Relaxed structures from a DFT study of Te on Cu's site at the top of the slip by 1/6[11-2] on (111) in Cu (Fm-3m)

They can include metastable forms and reference structures, such as a clean host or a free molecule. Learned potentials proposed many of the starting structures, and made any amorphous part.

A guest at one site (Cu131Te), relaxed in r2SCAN with the slip held:
132
Lattice="7.5852 -4.3793 0 0 8.7586 0 -0.5942 -0.343 22.775" pbc="T T T"
Cu 6.319 -3.652 0.984
Cu 2.529 -1.458 0.98
Cu 5.059 -1.46 0.984
Cu 1.262 0.729 0.975
Cu 3.793 0.729 0.975
Cu 6.323 0.728 0.983
Cu 0.002 2.919 0.98
Cu 2.528 2.921 0.975
Cu 5.056 2.919 0.98
Cu 1.265 5.112 0.984
Cu 3.792 5.112 0.983
Cu -0.003 7.298 0.984
Cu 5.057 -2.919 3.042
Cu 1.262 -0.73 3.033
Cu 3.795 -0.729 3.034
Cu 6.328 -0.733 3.041
Cu -0.001 1.458 3.033
Cu 2.527 1.459 3.022
Cu 5.058 1.457 3.03
Cu 6.315 3.646 3.04
Cu 1.266 3.651 3.034
Cu 3.79 3.652 3.03
Cu 0 5.839 3.042
Cu 2.529 5.847 3.041
Cu 3.798 -2.183 5.102
Cu 6.324 -2.194 5.102
Cu -0.016 -0.009 5.082
Cu 2.528 -0.003 5.082
Cu 5.073 -0.01 5.083
Cu 1.261 2.191 5.082
Cu 3.794 2.19 5.076
Cu 6.317 2.182 5.096
Cu 0.008 4.38 5.102
Cu 2.528 4.398 5.083
Cu 5.048 4.38 5.096
Cu 1.261 6.574 5.102
Cu 1.219 0.704 7.096
Cu 3.838 0.708 7.093
Cu 2.532 2.97 7.093
Cu 6.304 -3.654 7.157
Cu 2.529 -1.468 7.163
Cu 5.065 -1.463 7.17
Cu 6.334 0.723 7.163
Cu -0.007 2.924 7.163
Cu 5.066 2.925 7.15
Cu 1.266 5.118 7.17
Cu 3.793 5.124 7.163
Cu -0.013 7.287 7.157
Cu 6.316 3.647 9.245
Cu 5.05 -2.904 9.254
Cu 1.193 -0.814 9.251
Cu 3.835 -0.789 9.273
Cu 6.326 -0.727 9.257
Cu -0.109 1.441 9.251
Te 2.52 1.455 9.289
Cu 5.16 1.474 9.25
Cu 1.235 3.716 9.273
Cu 3.857 3.732 9.25
Cu 0.01 5.825 9.254
Cu 2.533 5.842 9.257
Cu 4.466 -1.813 11.417
Cu 6.983 -1.8 11.404
Cu 0.637 0.368 11.433
Cu 5.734 0.385 11.407
Cu 4.497 2.596 11.434
Cu 6.992 2.574 11.379
Cu 0.663 4.774 11.417
Cu 3.201 4.773 11.407
Cu 5.725 4.768 11.379
Cu 1.932 6.948 11.404
Cu 3.224 0.348 11.523
Cu 1.913 2.618 11.523
Cu 6.986 -3.255 13.468
Cu 3.195 -1.097 13.498
Cu 5.718 -1.066 13.474
Cu 1.926 1.112 13.508
Cu 4.471 1.126 13.497
Cu 6.99 1.127 13.471
Cu 0.647 3.315 13.498
Cu 3.21 3.309 13.497
Cu 5.742 3.315 13.475
Cu 1.936 5.485 13.474
Cu 4.471 5.49 13.471
Cu 0.674 7.677 13.468
Cu 5.728 -2.53 15.53
Cu 1.933 -0.349 15.544
Cu 4.459 -0.343 15.539
Cu 6.984 -0.336 15.535
Cu 0.664 1.849 15.544
Cu 5.729 1.851 15.537
Cu 1.932 4.033 15.539
Cu 4.467 4.036 15.537
Cu 6.998 4.04 15.528
Cu 0.673 6.225 15.53
Cu 3.201 6.216 15.535
Cu 3.198 1.846 15.551
Cu 4.463 -1.804 17.589
Cu 6.989 -1.799 17.591
Cu 0.67 0.387 17.595
Cu 3.198 0.385 17.598
Cu 5.724 0.388 17.592
Cu 1.932 2.577 17.598
Cu 4.464 2.577 17.595
Cu 6.993 2.579 17.586
Cu 0.669 4.767 17.589
Cu 3.198 4.763 17.592
Cu 5.73 4.767 17.586
Cu 1.936 6.952 17.591
Cu 6.99 -3.262 19.646
Cu 3.199 -1.075 19.647
Cu 5.727 -1.073 19.647
Cu 1.934 1.117 19.648
Cu 4.463 1.116 19.648
Cu 6.991 1.118 19.644
Cu 0.669 3.308 19.647
Cu 3.198 3.307 19.648
Cu 5.727 3.307 19.646
Cu 1.934 5.496 19.647
Cu 4.463 5.495 19.644
Cu 0.67 7.685 19.646
Cu 5.727 -2.534 21.703
Cu 1.934 -0.343 21.698
Cu 4.464 -0.344 21.702
Cu 6.992 -0.343 21.702
Cu 0.67 1.847 21.698
Cu 3.199 1.847 21.7
Cu 5.727 1.846 21.702
Cu 1.934 4.038 21.702
Cu 4.462 4.036 21.702
Cu 6.989 4.035 21.7
Cu 0.669 6.226 21.703
Cu 3.199 6.226 21.702

A guest at one site (Cu131Te), relaxed in r2SCAN with the slip held:
132
Lattice="7.5852 -4.3793 0 0 8.7586 0 -0.5942 -0.343 22.775" pbc="T T T"
Cu 6.32 -3.652 0.966
Cu 2.531 -1.459 0.967
Cu 5.065 -1.464 0.974
Cu 1.264 0.73 0.954
Cu 3.794 0.727 0.966
Cu 6.321 0.73 0.976
Cu 0.002 2.922 0.967
Cu 2.526 2.923 0.966
Cu 5.049 2.915 0.975
Cu 1.264 5.118 0.974
Cu 3.793 5.109 0.976
Cu -0.003 7.299 0.966
Cu 5.06 -2.927 3.036
Cu 1.264 -0.733 3.011
Cu 3.811 -0.741 3.015
Cu 6.329 -0.729 3.036
Cu -0.003 1.461 3.011
Cu 2.53 1.461 3.009
Cu 5.054 1.452 3.035
Cu 6.303 3.639 3.015
Cu 1.264 3.671 3.015
Cu 3.785 3.65 3.035
Cu -0.004 5.845 3.036
Cu 2.534 5.845 3.036
Cu -0.046 -0.027 5.022
Cu 2.573 -0.027 5.021
Cu 1.263 2.242 5.021
Cu 3.803 -2.196 5.103
Cu 6.312 -2.183 5.093
Cu 5.068 -0.005 5.102
Cu 3.801 2.195 5.089
Cu 6.311 2.182 5.1
Cu 0 4.392 5.103
Cu 2.53 4.391 5.102
Cu 5.045 4.374 5.1
Cu 1.265 6.558 5.093
Cu 6.231 -3.649 7.19
Cu 2.573 -1.536 7.196
Cu 5.057 -1.459 7.194
Te 1.267 0.731 7.209
Cu 3.882 0.729 7.192
Cu 6.321 0.728 7.188
Cu 5.056 2.919 7.183
Cu -0.044 2.996 7.196
Cu 2.572 2.997 7.192
Cu 1.265 5.109 7.194
Cu 3.791 5.11 7.188
Cu -0.044 7.221 7.19
Cu 5.038 -2.912 9.277
Cu 3.803 -0.729 9.3
Cu 6.314 -0.726 9.288
Cu 5.076 1.464 9.274
Cu 6.303 3.639 9.279
Cu 1.27 3.659 9.3
Cu 3.806 3.664 9.274
Cu -0.003 5.819 9.277
Cu 2.528 5.831 9.288
Cu 1.253 -0.786 9.379
Cu -0.054 1.478 9.379
Cu 2.591 1.496 9.378
Cu 4.466 -1.806 11.415
Cu 6.98 -1.781 11.44
Cu 0.676 0.39 11.445
Cu 3.196 0.369 11.437
Cu 5.724 0.396 11.405
Cu 1.918 2.583 11.437
Cu 4.453 2.571 11.395
Cu 6.997 2.58 11.39
Cu 0.669 4.771 11.415
Cu 3.205 4.759 11.405
Cu 5.733 4.77 11.39
Cu 1.948 6.935 11.44
Cu 6.986 -3.26 13.477
Cu 3.199 -1.077 13.483
Cu 5.721 -1.064 13.475
Cu 1.935 1.117 13.492
Cu 4.462 1.12 13.471
Cu 6.991 1.121 13.465
Cu 0.667 3.309 13.483
Cu 3.201 3.304 13.471
Cu 5.728 3.307 13.451
Cu 1.939 5.486 13.475
Cu 4.467 5.494 13.465
Cu 0.669 7.68 13.477
Cu 5.724 -2.529 15.526
Cu 1.933 -0.346 15.533
Cu 4.461 -0.341 15.53
Cu 6.989 -0.339 15.527
Cu 0.667 1.847 15.533
Cu 3.2 1.848 15.532
Cu 5.728 1.85 15.519
Cu 1.935 4.033 15.53
Cu 4.466 4.035 15.519
Cu 6.99 4.035 15.524
Cu 0.672 6.222 15.526
Cu 3.201 6.223 15.527
Cu 4.463 -1.803 17.583
Cu 6.99 -1.801 17.582
Cu 0.669 0.386 17.582
Cu 3.198 0.387 17.583
Cu 5.726 0.389 17.58
Cu 1.934 2.576 17.583
Cu 4.463 2.577 17.581
Cu 6.991 2.576 17.578
Cu 0.67 4.766 17.583
Cu 3.2 4.765 17.58
Cu 5.726 4.767 17.578
Cu 1.935 6.954 17.582
Cu 6.99 -3.262 19.632
Cu 3.2 -1.074 19.636
Cu 5.728 -1.072 19.637
Cu 1.935 1.117 19.634
Cu 4.463 1.116 19.637
Cu 6.99 1.118 19.637
Cu 0.67 3.308 19.636
Cu 3.198 3.307 19.637
Cu 5.725 3.306 19.634
Cu 1.935 5.496 19.637
Cu 4.463 5.495 19.637
Cu 0.67 7.685 19.632
Cu 5.729 -2.534 21.689
Cu 1.936 -0.344 21.684
Cu 4.465 -0.345 21.693
Cu 6.992 -0.34 21.693
Cu 0.67 1.849 21.684
Cu 3.196 1.845 21.689
Cu 5.723 1.846 21.693
Cu 1.933 4.04 21.693
Cu 4.46 4.033 21.693
Cu 6.989 4.035 21.683
Cu 0.67 6.229 21.689
Cu 3.201 6.225 21.693

A guest at one site (Cu131Te), relaxed in r2SCAN with the slip held:
132
Lattice="7.5852 -4.3793 0 0 8.7586 0 -0.5942 -0.343 22.775" pbc="T T T"
Cu 6.318 -3.648 0.944
Cu 2.547 -1.471 0.949
Cu 1.267 0.731 0.944
Cu 0 2.942 0.949
Cu 5.038 2.909 0.949
Cu 0 7.296 0.944
Cu 5.065 -1.459 0.97
Cu 3.79 0.723 0.97
Cu 6.316 0.736 0.97
Cu 2.521 2.92 0.97
Cu 1.269 5.115 0.97
Cu 3.796 5.102 0.97
Cu 5.047 -2.914 3.026
Cu 1.311 -0.758 2.953
Cu 3.805 -0.734 3.036
Cu 6.32 -0.716 3.037
Cu -0.001 1.515 2.953
Cu 2.538 1.465 3.026
Cu 5.046 1.452 3.036
Cu 3.781 3.644 3.036
Cu 6.273 3.622 2.953
Cu 1.266 3.662 3.036
Cu 0 5.827 3.026
Cu 2.539 5.831 3.037
Cu 3.793 -2.19 5.127
Cu 6.276 -2.111 5.128
Te 0 0 5.129
Cu 2.618 0 5.127
Cu 5.056 0 5.127
Cu 6.276 2.112 5.127
Cu 3.792 2.189 5.127
Cu 1.309 2.268 5.127
Cu 0 4.379 5.127
Cu 2.529 4.379 5.127
Cu 4.967 4.38 5.127
Cu 1.309 6.491 5.128
Cu 2.538 -1.465 7.229
Cu 5.046 -1.452 7.218
Cu 3.805 0.735 7.217
Cu 6.319 0.717 7.217
Cu 0 2.931 7.229
Cu 2.538 2.928 7.217
Cu 5.047 2.914 7.226
Cu 1.265 5.096 7.218
Cu 3.78 5.114 7.217
Cu 6.273 -3.622 7.303
Cu 1.313 0.758 7.302
Cu 0 7.244 7.303
Cu 5.037 -2.911 9.308
Cu 1.268 -0.729 9.311
Cu 3.791 -0.723 9.287
Cu 6.316 -0.738 9.285
Cu 0.002 1.463 9.311
Cu 2.552 1.473 9.307
Cu 5.064 1.457 9.281
Cu 1.27 3.645 9.287
Cu 6.317 3.647 9.312
Cu 3.794 3.657 9.281
Cu -0.003 5.817 9.308
Cu 2.519 5.838 9.285
Cu 4.46 -1.796 11.409
Cu 6.987 -1.8 11.409
Cu 0.669 0.386 11.422
Cu 3.196 0.384 11.41
Cu 5.729 0.39 11.401
Cu 1.931 2.576 11.41
Cu 4.464 2.577 11.393
Cu 6.994 2.574 11.413
Cu 0.674 4.76 11.409
Cu 3.202 4.767 11.401
Cu 5.726 4.77 11.413
Cu 1.934 6.951 11.409
Cu 6.99 -3.261 13.468
Cu 3.196 -1.073 13.464
Cu 5.726 -1.071 13.461
Cu 1.935 1.117 13.467
Cu 4.463 1.119 13.457
Cu 6.992 1.114 13.463
Cu 0.669 3.305 13.464
Cu 3.201 3.306 13.457
Cu 5.726 3.306 13.463
Cu 1.936 5.494 13.461
Cu 4.461 5.498 13.463
Cu 0.671 7.684 13.468
Cu 5.726 -2.531 15.517
Cu 1.935 -0.343 15.518
Cu 4.462 -0.342 15.515
Cu 6.99 -0.343 15.518
Cu 0.67 1.847 15.518
Cu 3.199 1.847 15.516
Cu 5.727 1.846 15.515
Cu 1.935 4.035 15.515
Cu 4.462 4.037 15.515
Cu 6.991 4.036 15.517
Cu 0.671 6.224 15.517
Cu 3.198 6.225 15.518
Cu 4.463 -1.802 17.571
Cu 6.991 -1.801 17.57
Cu 0.671 0.387 17.569
Cu 3.198 0.386 17.572
Cu 5.726 0.387 17.572
Cu 1.934 2.577 17.572
Cu 4.461 2.576 17.569
Cu 6.991 2.576 17.567
Cu 0.671 4.767 17.571
Cu 3.198 4.765 17.572
Cu 5.726 4.767 17.567
Cu 1.936 6.955 17.57
Cu 6.991 -3.261 19.619
Cu 3.201 -1.075 19.627
Cu 5.728 -1.07 19.628
Cu 1.933 1.116 19.624
Cu 4.459 1.116 19.627
Cu 6.991 1.119 19.623
Cu 0.669 3.309 19.627
Cu 3.196 3.304 19.627
Cu 5.725 3.305 19.618
Cu 1.937 5.496 19.628
Cu 4.465 5.495 19.623
Cu 0.672 7.684 19.619
Cu 5.729 -2.53 21.676
Cu 1.936 -0.346 21.676
Cu 4.463 -0.343 21.685
Cu 6.991 -0.334 21.684
Cu 0.668 1.85 21.676
Cu 3.191 1.842 21.684
Cu 5.724 1.847 21.675
Cu 1.934 4.036 21.685
Cu 4.461 4.033 21.675
Cu 6.99 4.036 21.664
Cu 0.673 6.226 21.676
Cu 3.206 6.221 21.684

A guest at one site (Cu131Te), relaxed in r2SCAN with the slip held:
132
Lattice="7.5852 -4.3793 0 0 8.7586 0 -0.5942 -0.343 22.775" pbc="T T T"
Cu 5.057 -1.46 0.997
Cu 7.54 -1.382 0.997
Te 1.264 0.73 0.997
Cu 3.883 0.73 0.997
Cu 6.321 0.731 0.997
Cu 7.54 2.842 0.997
Cu 5.057 2.92 0.997
Cu 2.573 2.998 0.997
Cu 1.264 5.109 0.997
Cu 3.793 5.109 0.997
Cu 6.231 5.109 0.997
Cu 2.574 7.221 0.997
Cu 5.045 -2.915 3.088
Cu 3.803 -0.736 3.098
Cu 6.31 -0.722 3.088
Cu 5.069 1.465 3.088
Cu 6.311 3.644 3.099
Cu 1.264 3.661 3.098
Cu 3.803 3.657 3.088
Cu -0.002 5.826 3.088
Cu 2.53 5.826 3.088
Cu 1.265 -0.785 3.171
Cu -0.047 1.488 3.171
Cu 2.577 1.488 3.171
Cu 3.785 -2.191 5.154
Cu 6.302 -2.179 5.175
Cu -0.003 -0.001 5.181
Cu 2.531 -0.001 5.18
Cu 5.054 0.007 5.154
Cu 1.265 2.193 5.18
Cu 3.811 2.2 5.175
Cu 6.329 2.189 5.154
Cu -0.005 4.373 5.154
Cu 2.533 4.373 5.154
Cu 5.06 4.386 5.154
Cu 1.264 6.547 5.175
Cu 6.319 -3.647 7.223
Cu 2.527 -1.462 7.222
Cu 5.049 -1.455 7.215
Cu 1.265 0.73 7.235
Cu 3.794 0.732 7.223
Cu 6.321 0.73 7.213
Cu -0.003 2.919 7.222
Cu 2.531 2.92 7.223
Cu 5.064 2.924 7.214
Cu 1.264 5.1 7.215
Cu 3.793 5.109 7.213
Cu 0.002 7.296 7.223
Cu 5.054 -2.917 9.272
Cu 1.264 -0.732 9.28
Cu 3.791 -0.729 9.277
Cu 6.318 -0.73 9.272
Cu -0.002 1.46 9.28
Cu 2.531 1.461 9.281
Cu 5.059 1.463 9.272
Cu 1.264 3.648 9.277
Cu 6.322 3.65 9.275
Cu 3.796 3.65 9.272
Cu 0.001 5.836 9.272
Cu 2.527 5.837 9.272
Cu 4.463 -1.804 11.387
Cu 6.991 -1.8 11.386
Cu 0.671 0.387 11.388
Cu 3.199 0.385 11.387
Cu 5.726 0.387 11.383
Cu 1.933 2.577 11.387
Cu 4.462 2.576 11.385
Cu 6.992 2.576 11.384
Cu 0.67 4.767 11.387
Cu 3.198 4.765 11.383
Cu 5.727 4.767 11.384
Cu 1.936 6.954 11.386
Cu 6.991 -3.262 13.438
Cu 3.2 -1.074 13.441
Cu 5.728 -1.072 13.442
Cu 1.935 1.117 13.44
Cu 4.463 1.116 13.442
Cu 6.99 1.117 13.442
Cu 0.67 3.308 13.441
Cu 3.198 3.307 13.442
Cu 5.725 3.306 13.439
Cu 1.935 5.496 13.442
Cu 4.462 5.495 13.442
Cu 0.67 7.685 13.438
Cu 5.729 -2.534 15.493
Cu 1.936 -0.344 15.489
Cu 4.465 -0.345 15.497
Cu 6.992 -0.341 15.497
Cu 0.67 1.849 15.489
Cu 3.197 1.846 15.494
Cu 5.724 1.846 15.497
Cu 1.933 4.039 15.497
Cu 4.461 4.034 15.497
Cu 6.989 4.035 15.488
Cu 0.67 6.228 15.493
Cu 3.201 6.225 15.497
Cu 6.993 -1.8 17.545
Cu 0.67 0.387 17.533
Cu 3.2 0.384 17.545
Cu 1.933 2.579 17.545
Cu 6.988 2.577 17.544
Cu 5.725 4.763 17.544
Cu 1.937 6.956 17.545
Cu 4.47 -1.807 17.553
Cu 5.727 0.387 17.554
Cu 4.455 2.572 17.554
Cu 0.67 4.775 17.553
Cu 3.198 4.766 17.554
Cu 6.988 -3.261 19.589
Cu 3.217 -1.084 19.594
Cu 5.734 -1.072 19.614
Cu 1.937 1.118 19.588
Cu 4.46 1.11 19.614
Cu 6.986 1.123 19.614
Cu 0.67 3.328 19.594
Cu 3.191 3.307 19.614
Cu 5.709 3.296 19.594
Cu 1.939 5.502 19.614
Cu 4.466 5.488 19.614
Cu 0.67 7.682 19.589
Cu 1.982 -0.371 21.598
Cu 0.669 1.902 21.598
Cu 6.943 4.009 21.598
Cu 5.717 -2.527 21.67
Cu 4.475 -0.348 21.681
Cu 6.989 -0.33 21.681
Cu 5.716 1.839 21.681
Cu 3.208 1.852 21.67
Cu 1.936 4.049 21.681
Cu 4.451 4.031 21.681
Cu 0.67 6.214 21.67
Cu 3.209 6.218 21.681

A guest at one site (Cu131Te), relaxed in r2SCAN with the slip held:
132
Lattice="7.5852 -4.3793 0 0 8.7586 0 -0.5942 -0.343 22.775" pbc="T T T"
Cu 6.331 -3.642 1.023
Cu 2.526 -1.473 1.022
Cu 5.058 -1.473 1.023
Cu 1.254 0.724 1.033
Cu 6.331 0.724 1.033
Cu -0.012 2.924 1.022
Cu 1.253 5.117 1.023
Cu 3.793 5.121 1.033
Cu 0.012 7.304 1.023
Cu 3.793 0.675 1.106
Cu 2.481 2.948 1.106
Cu 5.105 2.947 1.105
Cu 5.062 -2.926 3.089
Cu 3.792 -0.752 3.11
Cu 1.272 -0.731 3.089
Cu 6.313 -0.731 3.089
Cu 0.003 1.467 3.089
Cu 2.526 1.458 3.115
Cu 5.06 1.458 3.114
Cu 1.245 3.66 3.11
Cu 3.793 3.653 3.114
Cu 6.339 3.66 3.11
Cu -0.003 5.847 3.089
Cu 2.523 5.833 3.089
Cu 6.321 -2.19 5.149
Cu 0.007 0.004 5.15
Cu 1.264 6.569 5.149
Cu 3.793 -2.198 5.15
Cu 2.53 -0.003 5.158
Cu 5.055 -0.002 5.158
Cu 1.262 2.192 5.158
Cu 3.793 2.19 5.17
Cu 6.322 2.192 5.159
Cu -0.008 4.384 5.15
Cu 2.526 4.379 5.158
Cu 5.06 4.379 5.159
Cu 6.324 -3.649 7.206
Cu 2.529 -1.463 7.206
Cu 5.056 -1.462 7.206
Cu 1.266 0.731 7.209
Cu 3.793 0.728 7.214
Cu 6.319 0.731 7.21
Cu -0.002 2.922 7.206
Cu 2.527 2.921 7.214
Cu 5.059 2.921 7.215
Cu 1.262 5.11 7.206
Cu 3.793 5.107 7.21
Cu 0.002 7.301 7.206
Cu 5.057 -2.92 9.262
Cu 1.266 -0.73 9.263
Cu 3.793 -0.732 9.264
Cu 6.32 -0.731 9.263
Cu 0 1.461 9.263
Cu 2.527 1.459 9.265
Cu 5.057 1.459 9.266
Cu 3.792 3.65 9.266
Cu 1.263 3.651 9.264
Cu 6.323 3.651 9.265
Cu 0 5.84 9.262
Cu 2.527 5.839 9.263
Cu 4.464 -1.803 11.375
Cu 6.991 -1.803 11.376
Cu 0.668 0.386 11.373
Cu 3.199 0.386 11.372
Cu 5.728 0.386 11.374
Cu 1.934 2.577 11.372
Cu 4.464 2.577 11.373
Cu 6.991 2.575 11.375
Cu 0.671 4.767 11.375
Cu 3.198 4.768 11.374
Cu 5.725 4.766 11.375
Cu 1.934 6.956 11.376
Cu 6.989 -3.265 13.432
Cu 3.198 -1.071 13.428
Cu 5.729 -1.073 13.433
Cu 1.932 1.116 13.424
Cu 4.464 1.116 13.424
Cu 6.993 1.114 13.432
Cu 0.672 3.305 13.428
Cu 3.198 3.308 13.424
Cu 5.725 3.306 13.429
Cu 1.935 5.499 13.433
Cu 4.462 5.499 13.432
Cu 0.667 7.685 13.432
Cu 5.727 -2.533 15.489
Cu 1.931 -0.343 15.48
Cu 4.465 -0.343 15.481
Cu 6.999 -0.348 15.488
Cu 0.668 1.844 15.48
Cu 3.198 1.846 15.468
Cu 5.729 1.844 15.48
Cu 1.936 4.038 15.481
Cu 4.461 4.039 15.48
Cu 6.984 4.032 15.488
Cu 0.67 6.226 15.489
Cu 3.198 6.235 15.488
Cu 4.467 -1.797 17.549
Cu 6.994 -1.81 17.549
Cu 0.652 0.376 17.528
Cu 3.198 0.384 17.524
Cu 5.746 0.376 17.528
Cu 1.931 2.578 17.524
Cu 4.465 2.578 17.523
Cu 6.988 2.569 17.549
Cu 0.678 4.767 17.549
Cu 3.198 4.788 17.528
Cu 5.719 4.767 17.549
Cu 1.929 6.962 17.549
Cu 1.886 1.089 19.533
Cu 4.51 1.089 19.532
Cu 3.198 3.361 19.532
Cu 6.979 -3.268 19.615
Cu 3.198 -1.085 19.605
Cu 5.738 -1.081 19.616
Cu 7.003 1.112 19.616
Cu 0.66 3.312 19.605
Cu 5.737 3.312 19.605
Cu 1.933 5.509 19.616
Cu 4.465 5.509 19.616
Cu 0.66 7.678 19.615
Cu 5.727 -2.534 21.707
Cu 1.89 -0.421 21.707
Cu 4.508 -0.422 21.707
Cu 6.991 -0.343 21.707
Cu 0.58 1.847 21.707
Te 3.198 1.847 21.707
Cu 5.817 1.846 21.707
Cu 6.991 4.036 21.707
Cu 1.889 4.115 21.707
Cu 4.507 4.114 21.707
Cu 0.67 6.227 21.707
Cu 3.198 6.226 21.707
